Relaxed structures from a DFT study of Nb at the coincidence interface of Mo(110) with β-Si3N4(0001)

They can include metastable forms and reference structures, such as a clean host or a free molecule. Learned potentials proposed many of the starting structures, and made any amorphous part.

A slab (Mo90N64NbSi48), relaxed in r2SCAN with the first 43 atoms held:
203
Lattice="0 7.7175 0 -13.6428 0 0 0 0 36.51" pbc="T T F"
N -2.222 1.028 15.489
N -11.529 1.501 15.456
N -6.637 1.457 15.515
Si -1.19 2.458 15.539
N -9.056 4.964 15.523
N -4.761 5.199 15.489
N -13.46 5.405 15.544
Si -8.401 1.648 15.637
Si -4.013 3.615 15.604
N -2.261 3.849 15.639
Si -1.586 5.47 15.646
Si -10.848 7.625 15.613
Si -7.99 6.339 15.655
N -9.079 0.025 15.752
Si -12.052 2.371 16.849
Si -2.784 0.249 16.934
Si -5.623 1.343 16.92
N -0.108 2.521 16.851
Si -5.175 6.053 16.932
N -4.514 7.683 16.855
N -8.998 2.539 17.006
N -4.45 2.666 16.996
N -11.335 4.028 17.02
Si -9.538 4.213 17.011
Si -12.49 5.491 16.966
N -6.906 6.341 17.044
N -11.491 6.929 17.059
N -2.11 6.243 17.164
Mo -10.009 7.399 18.808
Mo -0.08 2.378 18.908
Mo -10.734 2.497 18.911
Mo -8.019 2.453 18.875
Mo -2.741 2.455 18.899
Mo -0.84 5.131 18.929
Mo -3.559 5.167 18.913
Mo -12.633 7.645 18.93
Mo -7.268 7.608 18.887
Mo -5.392 2.706 18.978
Mo -6.336 5.132 18.998
Mo -1.684 7.586 19.049
Mo -4.545 7.692 19.109
Mo -11.815 4.852 19.179
Mo -9.018 5.067 19.243
N -2.459 3.836 6.532
N -9.056 0.092 6.687
Si -8.319 1.736 6.732
Nb -7.299 3.963 6.722
N -1.893 0.237 6.815
Si -7.984 6.386 6.788
N -11.543 1.446 6.908
N -6.602 1.816 6.978
N -5.213 4.847 6.999
Si -3.978 3.745 7.143
N -8.995 4.965 7.054
N -0.108 5.22 7.127
Si -10.694 0.104 7.16
Si -1.346 6.451 7.182
Si -1.021 3.733 7.287
Si -12.102 2.289 8.23
N -11.431 3.926 8.245
N -4.614 7.651 8.151
Si -2.867 0.114 8.275
Si -5.609 1.395 8.275
N -8.823 2.582 8.329
N -0.232 2.619 8.303
Si -5.369 6.042 8.264
N -11.358 6.71 8.329
N -4.363 2.659 8.412
Si -9.693 4.125 8.352
Si -12.445 5.32 8.37
N -7.082 6.391 8.38
N -2.255 6.202 8.591
N -9.133 0.084 9.729
N -2.274 0.977 9.724
N -11.676 1.454 9.748
Si -1.238 2.376 9.748
N -6.582 1.459 9.773
Si -8.336 1.685 9.762
Si -4.031 3.631 9.829
N -2.25 3.813 9.752
N -9.169 4.957 9.817
N -4.85 5.203 9.763
N -13.421 5.381 9.839
Si -8.087 6.357 9.79
Si -10.886 7.596 9.82
Si -1.562 5.425 9.915
Si -2.807 0.167 11.195
Si -5.608 1.403 11.211
Si -12.126 2.298 11.193
N -0.25 2.408 11.191
N -8.846 2.505 11.231
N -11.398 3.903 11.225
Si -9.628 4.091 11.245
Si -5.316 6.092 11.195
N -7.082 6.31 11.239
N -4.566 7.696 11.168
N -4.524 2.801 11.258
Si -12.427 5.33 11.269
N -2.064 6.29 11.317
N -11.376 6.746 11.257
N -2.282 1.014 12.632
N -11.602 1.46 12.63
Si -1.235 2.432 12.643
N -4.827 5.242 12.645
N -9.089 0.041 12.709
N -6.599 1.459 12.653
Si -8.362 1.649 12.686
Si -4.038 3.662 12.694
N -2.274 3.854 12.684
N -9.11 4.923 12.685
N -13.425 5.35 12.705
Si -8.046 6.331 12.707
Si -10.845 7.587 12.701
Si -1.557 5.461 12.75
Si -2.805 0.188 14.082
Si -5.612 1.421 14.092
Si -12.1 2.327 14.052
N -0.223 2.448 14.06
N -8.859 2.484 14.139
N -4.524 2.804 14.125
N -11.38 3.935 14.143
Si -9.602 4.089 14.131
Si -12.421 5.356 14.133
Si -5.289 6.099 14.091
N -7.046 6.318 14.146
N -4.564 7.714 14.098
N -2.079 6.302 14.175
N -11.358 6.764 14.155
Mo -11.741 1.158 21.085
Mo -9.004 1.203 21.109
Mo -1.758 3.776 21.105
Mo -13.568 6.318 21.148
Mo -6.293 1.241 21.184
Mo -3.562 1.246 21.162
Mo -0.847 1.193 21.207
Mo -12.668 3.71 21.193
Mo -7.189 3.771 21.232
Mo -4.474 3.814 21.184
Mo -10.84 6.348 21.19
Mo -2.661 6.339 21.179
Mo -8.093 6.414 21.231
Mo -5.403 6.361 21.187
Mo -9.902 3.726 21.253
Mo -13.572 2.466 23.394
Mo -10.839 2.469 23.404
Mo -8.105 2.481 23.422
Mo -5.371 2.494 23.407
Mo -2.655 2.499 23.402
Mo -11.758 5.056 23.41
Mo -9.028 5.065 23.43
Mo -6.298 5.06 23.419
Mo -3.563 5.068 23.401
Mo -0.834 5.052 23.394
Mo -12.654 7.619 23.406
Mo -9.942 7.637 23.399
Mo -7.204 7.644 23.4
Mo -4.472 7.641 23.413
Mo -1.746 7.633 23.392
Mo -11.752 1.197 25.629
Mo -9.021 1.201 25.642
Mo -6.292 1.207 25.641
Mo -3.56 1.204 25.629
Mo -0.834 1.202 25.624
Mo -12.659 3.771 25.632
Mo -9.933 3.771 25.634
Mo -7.2 3.776 25.643
Mo -4.471 3.779 25.641
Mo -1.743 3.773 25.627
Mo -13.572 6.345 25.63
Mo -10.841 6.347 25.643
Mo -2.651 6.347 25.633
Mo -8.114 6.351 25.645
Mo -5.381 6.355 25.639
Mo -13.57 2.487 27.871
Mo -10.842 2.49 27.879
Mo -8.115 2.489 27.879
Mo -5.38 2.487 27.878
Mo -2.652 2.487 27.873
Mo -11.752 5.059 27.873
Mo -9.021 5.064 27.882
Mo -6.292 5.061 27.88
Mo -3.563 5.06 27.875
Mo -0.835 5.06 27.875
Mo -12.662 7.634 27.875
Mo -9.935 7.633 27.878
Mo -7.202 7.636 27.881
Mo -4.473 7.632 27.877
Mo -1.746 7.632 27.874
Mo -11.754 1.203 30.003
Mo -9.024 1.205 30.005
Mo -6.292 1.201 30.003
Mo -3.56 1.204 30.005
Mo -0.835 1.204 30.003
Mo -12.659 3.776 30.005
Mo -9.935 3.774 30.005
Mo -7.2 3.776 30.004
Mo -4.468 3.776 30.003
Mo -1.74 3.776 29.999
Mo -13.57 6.347 30.002
Mo -10.842 6.35 30.007
Mo -8.115 6.346 30.005
Mo -5.382 6.348 30.004
Mo -2.653 6.349 30.001

A slab (Mo89N64NbSi48), relaxed in r2SCAN with the first 43 atoms held:
202
Lattice="0 7.7175 0 -13.6428 0 0 0 0 36.51" pbc="T T F"
N -2.222 1.028 15.489
N -11.529 1.501 15.456
N -6.637 1.457 15.515
Si -1.19 2.458 15.539
N -9.056 4.964 15.523
N -4.761 5.199 15.489
N -13.46 5.405 15.544
Si -8.401 1.648 15.637
Si -4.013 3.615 15.604
N -2.261 3.849 15.639
Si -1.586 5.47 15.646
Si -10.848 7.625 15.613
Si -7.99 6.339 15.655
N -9.079 0.025 15.752
Si -12.052 2.371 16.849
Si -2.784 0.249 16.934
Si -5.623 1.343 16.92
N -0.108 2.521 16.851
Si -5.175 6.053 16.932
N -4.514 7.683 16.855
N -8.998 2.539 17.006
N -4.45 2.666 16.996
N -11.335 4.028 17.02
Si -9.538 4.213 17.011
Si -12.49 5.491 16.966
N -6.906 6.341 17.044
N -11.491 6.929 17.059
N -2.11 6.243 17.164
Mo -10.009 7.399 18.808
Mo -0.08 2.378 18.908
Mo -10.734 2.497 18.911
Mo -8.019 2.453 18.875
Mo -2.741 2.455 18.899
Mo -0.84 5.131 18.929
Mo -3.559 5.167 18.913
Mo -12.633 7.645 18.93
Mo -7.268 7.608 18.887
Mo -5.392 2.706 18.978
Mo -6.336 5.132 18.998
Mo -1.684 7.586 19.049
Mo -4.545 7.692 19.109
Mo -11.815 4.852 19.179
Mo -9.018 5.067 19.243
N -2.409 3.8 6.497
N -9.097 0.028 6.713
N -1.875 0.226 6.807
N -11.557 1.437 6.895
N -6.64 1.445 6.903
N -9.15 4.947 6.907
N -4.887 5.223 6.893
Si -10.786 0.058 7.145
Si -8.217 1.483 7.145
Si -3.952 3.922 7.079
N -0.084 5.213 7.129
Si -8.269 6.264 7.15
Si -1.351 6.428 7.172
Si -0.99 3.716 7.252
N -4.593 0.026 8.236
Si -5.609 1.452 8.236
Si -12.099 2.283 8.24
Si -5.3 6.111 8.231
Si -2.848 0.129 8.268
N -0.217 2.623 8.312
N -4.469 2.807 8.322
N -11.4 3.898 8.256
Si -9.632 4.082 8.262
N -11.386 6.698 8.35
N -8.932 2.447 8.364
Si -12.441 5.278 8.379
N -7.087 6.366 8.372
N -2.232 6.222 8.601
N -2.276 1.003 9.722
Si -1.247 2.4 9.744
N -2.27 3.823 9.748
N -9.124 0.024 9.761
N -11.675 1.431 9.753
N -6.596 1.494 9.769
Si -8.353 1.641 9.827
Si -4.067 3.678 9.782
N -9.121 4.884 9.785
N -4.856 5.257 9.766
N -13.418 5.353 9.848
Si -8.07 6.301 9.833
Si -10.895 7.574 9.832
Si -1.564 5.425 9.913
N -4.567 0.004 11.194
Si -2.807 0.184 11.187
Si -5.607 1.429 11.199
Si -12.131 2.286 11.191
N -0.251 2.417 11.191
N -4.536 2.83 11.228
N -11.396 3.889 11.229
Si -9.633 4.071 11.231
Si -5.297 6.114 11.199
N -8.873 2.476 11.256
Si -12.431 5.311 11.273
N -7.071 6.307 11.256
N -2.059 6.303 11.318
N -11.371 6.725 11.268
N -2.283 1.023 12.634
N -11.609 1.448 12.632
Si -1.235 2.44 12.641
N -4.816 5.254 12.648
N -9.089 0.031 12.725
N -6.601 1.466 12.653
Si -8.361 1.639 12.706
Si -4.037 3.669 12.676
N -2.274 3.86 12.685
N -9.106 4.912 12.673
N -13.426 5.346 12.71
Si -1.559 5.468 12.746
Si -8.046 6.323 12.715
Si -10.846 7.578 12.707
Si -12.103 2.324 14.05
N -4.564 0 14.108
Si -2.804 0.191 14.077
Si -5.608 1.426 14.087
N -0.224 2.45 14.062
N -8.862 2.483 14.147
N -4.523 2.81 14.117
N -11.38 3.932 14.144
Si -9.604 4.088 14.126
Si -12.423 5.352 14.132
Si -5.284 6.102 14.091
N -7.044 6.314 14.151
N -2.078 6.306 14.178
N -11.357 6.758 14.162
Mo -11.742 1.157 21.085
Mo -9.006 1.201 21.109
Mo -1.758 3.775 21.105
Mo -13.569 6.317 21.148
Mo -6.295 1.24 21.184
Mo -3.562 1.244 21.161
Mo -0.847 1.192 21.207
Mo -12.67 3.709 21.193
Mo -7.19 3.769 21.233
Mo -4.475 3.812 21.184
Mo -10.842 6.346 21.19
Mo -2.663 6.338 21.179
Mo -8.095 6.413 21.231
Mo -5.405 6.36 21.187
Mo -9.903 3.724 21.252
Mo -13.573 2.463 23.394
Mo -10.842 2.467 23.405
Mo -8.107 2.479 23.424
Mo -5.372 2.49 23.407
Mo -2.655 2.495 23.4
Mo -0.836 5.049 23.394
Mo -11.76 5.053 23.41
Mo -9.033 5.063 23.429
Mo -6.3 5.057 23.418
Mo -3.563 5.064 23.399
Mo -12.657 7.617 23.407
Mo -9.947 7.637 23.397
Mo -7.209 7.642 23.399
Mo -4.474 7.637 23.416
Mo -1.748 7.63 23.393
Mo -11.757 1.192 25.631
Mo -9.03 1.195 25.642
Mo -6.296 1.203 25.641
Mo -3.559 1.202 25.629
Mo -0.837 1.199 25.627
Mo -12.664 3.768 25.635
Mo -9.939 3.764 25.636
Mo -7.21 3.763 25.633
Mo -4.467 3.77 25.636
Mo -1.743 3.768 25.626
Mo -13.575 6.34 25.633
Mo -10.849 6.345 25.642
Mo -2.653 6.346 25.634
Mo -8.126 6.352 25.641
Mo -5.379 6.36 25.629
Mo -13.573 2.484 27.874
Mo -10.848 2.48 27.883
Mo -8.123 2.472 27.887
Mo -5.375 2.469 27.883
Mo -2.651 2.486 27.877
Mo -11.753 5.054 27.878
Mo -9.044 5.059 27.887
Nb -6.296 5.056 27.875
Mo -3.548 5.056 27.878
Mo -0.843 5.057 27.879
Mo -12.667 7.627 27.878
Mo -9.945 7.625 27.882
Mo -7.216 7.646 27.886
Mo -4.474 7.641 27.885
Mo -1.749 7.633 27.878
Mo -11.758 1.192 30.007
Mo -9.038 1.193 30.018
Mo -6.297 1.195 30.017
Mo -3.556 1.204 30.018
Mo -0.842 1.204 30.007
Mo -12.665 3.773 30.008
Mo -9.94 3.761 30.012
Mo -7.216 3.75 30.031
Mo -4.465 3.769 30.014
Mo -1.741 3.772 30.011
Mo -13.575 6.338 30.005
Mo -10.852 6.343 30.019
Mo -8.128 6.341 30.017
Mo -5.376 6.363 30.03
Mo -2.659 6.351 30.009

A slab (Mo90N64NbSi48, net moment 1 μB), relaxed in r2SCAN with the first 43 atoms held:
203
Lattice="0 7.7175 0 -13.6428 0 0 0 0 36.51" pbc="T T F"
N -2.222 1.028 15.489
N -11.529 1.501 15.456
N -6.637 1.457 15.515
Si -1.19 2.458 15.539
N -9.056 4.964 15.523
N -4.761 5.199 15.489
N -13.46 5.405 15.544
Si -8.401 1.648 15.637
Si -4.013 3.615 15.604
N -2.261 3.849 15.639
Si -1.586 5.47 15.646
Si -10.848 7.625 15.613
Si -7.99 6.339 15.655
N -9.079 0.025 15.752
Si -12.052 2.371 16.849
Si -2.784 0.249 16.934
Si -5.623 1.343 16.92
N -0.108 2.521 16.851
Si -5.175 6.053 16.932
N -4.514 7.683 16.855
N -8.998 2.539 17.006
N -4.45 2.666 16.996
N -11.335 4.028 17.02
Si -9.538 4.213 17.011
Si -12.49 5.491 16.966
N -6.906 6.341 17.044
N -11.491 6.929 17.059
N -2.11 6.243 17.164
Mo -10.009 7.399 18.808
Mo -0.08 2.378 18.908
Mo -10.734 2.497 18.911
Mo -8.019 2.453 18.875
Mo -2.741 2.455 18.899
Mo -0.84 5.131 18.929
Mo -3.559 5.167 18.913
Mo -12.633 7.645 18.93
Mo -7.268 7.608 18.887
Mo -5.392 2.706 18.978
Mo -6.336 5.132 18.998
Mo -1.684 7.586 19.049
Mo -4.545 7.692 19.109
Mo -11.815 4.852 19.179
Mo -9.018 5.067 19.243
N -2.451 3.837 6.532
N -9.063 0.086 6.694
Si -8.335 1.734 6.742
Nb -7.284 3.957 6.658
N -1.887 0.241 6.816
Si -7.979 6.39 6.8
N -11.558 1.437 6.906
N -6.611 1.823 6.979
N -5.197 4.865 6.991
Si -3.97 3.759 7.146
N -8.968 4.955 7.06
N -0.102 5.222 7.127
Si -10.7 0.101 7.16
Si -1.34 6.454 7.183
Si -1.012 3.734 7.28
Si -12.099 2.288 8.23
N -11.423 3.923 8.242
N -4.611 7.661 8.151
Si -2.865 0.117 8.272
Si -5.614 1.403 8.273
N -8.853 2.552 8.338
N -0.229 2.625 8.306
Si -9.679 4.111 8.349
Si -5.37 6.052 8.259
N -11.356 6.707 8.333
N -4.366 2.67 8.41
Si -12.439 5.316 8.371
N -7.076 6.42 8.387
N -2.252 6.205 8.591
N -9.134 0.075 9.743
N -2.273 0.981 9.725
N -11.677 1.45 9.749
Si -1.238 2.381 9.748
N -6.585 1.466 9.774
Si -8.343 1.677 9.765
Si -4.034 3.637 9.828
N -2.252 3.815 9.759
N -9.158 4.948 9.815
N -4.851 5.209 9.762
N -13.419 5.378 9.839
Si -8.084 6.356 9.79
Si -10.886 7.592 9.822
Si -1.561 5.427 9.914
Si -2.807 0.17 11.193
Si -5.61 1.407 11.208
Si -12.125 2.296 11.191
N -0.249 2.41 11.193
N -8.849 2.5 11.236
N -11.396 3.901 11.227
Si -9.625 4.088 11.243
Si -5.317 6.095 11.193
N -7.081 6.31 11.243
N -4.566 7.7 11.171
N -4.526 2.804 11.258
Si -12.426 5.327 11.268
N -2.063 6.292 11.318
N -11.376 6.743 11.26
N -2.283 1.015 12.633
N -11.603 1.458 12.631
Si -1.235 2.434 12.643
N -4.825 5.244 12.646
N -9.089 0.039 12.717
N -6.6 1.459 12.655
Si -8.363 1.647 12.688
Si -4.038 3.664 12.693
N -2.274 3.855 12.689
N -9.109 4.921 12.685
N -13.425 5.349 12.706
Si -1.556 5.462 12.749
Si -8.046 6.33 12.706
Si -10.844 7.585 12.701
Si -2.805 0.188 14.079
Si -5.611 1.422 14.09
Si -12.1 2.327 14.05
N -0.223 2.448 14.062
N -8.859 2.484 14.142
N -4.524 2.805 14.126
N -11.38 3.935 14.146
Si -9.602 4.088 14.129
Si -12.421 5.355 14.131
Si -5.289 6.1 14.09
N -7.046 6.317 14.149
N -4.564 7.715 14.102
N -2.078 6.302 14.177
N -11.359 6.763 14.158
Mo -11.742 1.157 21.086
Mo -9.005 1.202 21.11
Mo -1.759 3.776 21.105
Mo -13.569 6.318 21.148
Mo -6.294 1.241 21.184
Mo -3.563 1.245 21.162
Mo -0.848 1.193 21.208
Mo -12.669 3.71 21.193
Mo -7.19 3.77 21.232
Mo -4.475 3.813 21.184
Mo -10.841 6.347 21.191
Mo -2.662 6.338 21.179
Mo -8.094 6.413 21.231
Mo -5.404 6.361 21.187
Mo -9.903 3.725 21.252
Mo -13.574 2.465 23.394
Mo -10.84 2.468 23.404
Mo -8.107 2.48 23.422
Mo -5.373 2.493 23.408
Mo -2.656 2.498 23.402
Mo -11.759 5.055 23.41
Mo -9.03 5.064 23.431
Mo -6.3 5.059 23.419
Mo -3.565 5.067 23.401
Mo -0.836 5.051 23.394
Mo -12.655 7.618 23.407
Mo -9.944 7.636 23.399
Mo -7.206 7.642 23.4
Mo -4.473 7.64 23.413
Mo -1.748 7.632 23.392
Mo -11.755 1.196 25.629
Mo -9.024 1.2 25.642
Mo -6.294 1.205 25.641
Mo -3.562 1.203 25.63
Mo -0.837 1.201 25.624
Mo -12.662 3.769 25.632
Mo -9.935 3.77 25.634
Mo -7.203 3.775 25.643
Mo -4.474 3.777 25.641
Mo -1.745 3.772 25.627
Mo -13.574 6.344 25.63
Mo -10.844 6.346 25.643
Mo -8.116 6.35 25.645
Mo -2.654 6.346 25.633
Mo -5.383 6.354 25.639
Mo -13.572 2.485 27.871
Mo -10.845 2.489 27.879
Mo -8.117 2.487 27.88
Mo -5.382 2.486 27.879
Mo -2.654 2.485 27.873
Mo -11.755 5.058 27.874
Mo -9.024 5.062 27.883
Mo -6.295 5.059 27.88
Mo -3.565 5.058 27.875
Mo -0.837 5.058 27.875
Mo -12.664 7.632 27.875
Mo -9.938 7.632 27.878
Mo -7.205 7.634 27.881
Mo -4.476 7.63 27.877
Mo -1.749 7.631 27.874
Mo -11.758 1.201 30.004
Mo -9.027 1.203 30.006
Mo -6.295 1.199 30.003
Mo -3.563 1.202 30.005
Mo -0.838 1.202 30.004
Mo -12.662 3.774 30.005
Mo -9.938 3.772 30.005
Mo -7.203 3.774 30.004
Mo -4.471 3.774 30.003
Mo -1.744 3.774 29.999
Mo -13.574 6.345 30.002
Mo -10.845 6.348 30.007
Mo -8.118 6.344 30.005
Mo -5.385 6.346 30.004
Mo -2.656 6.348 30.001
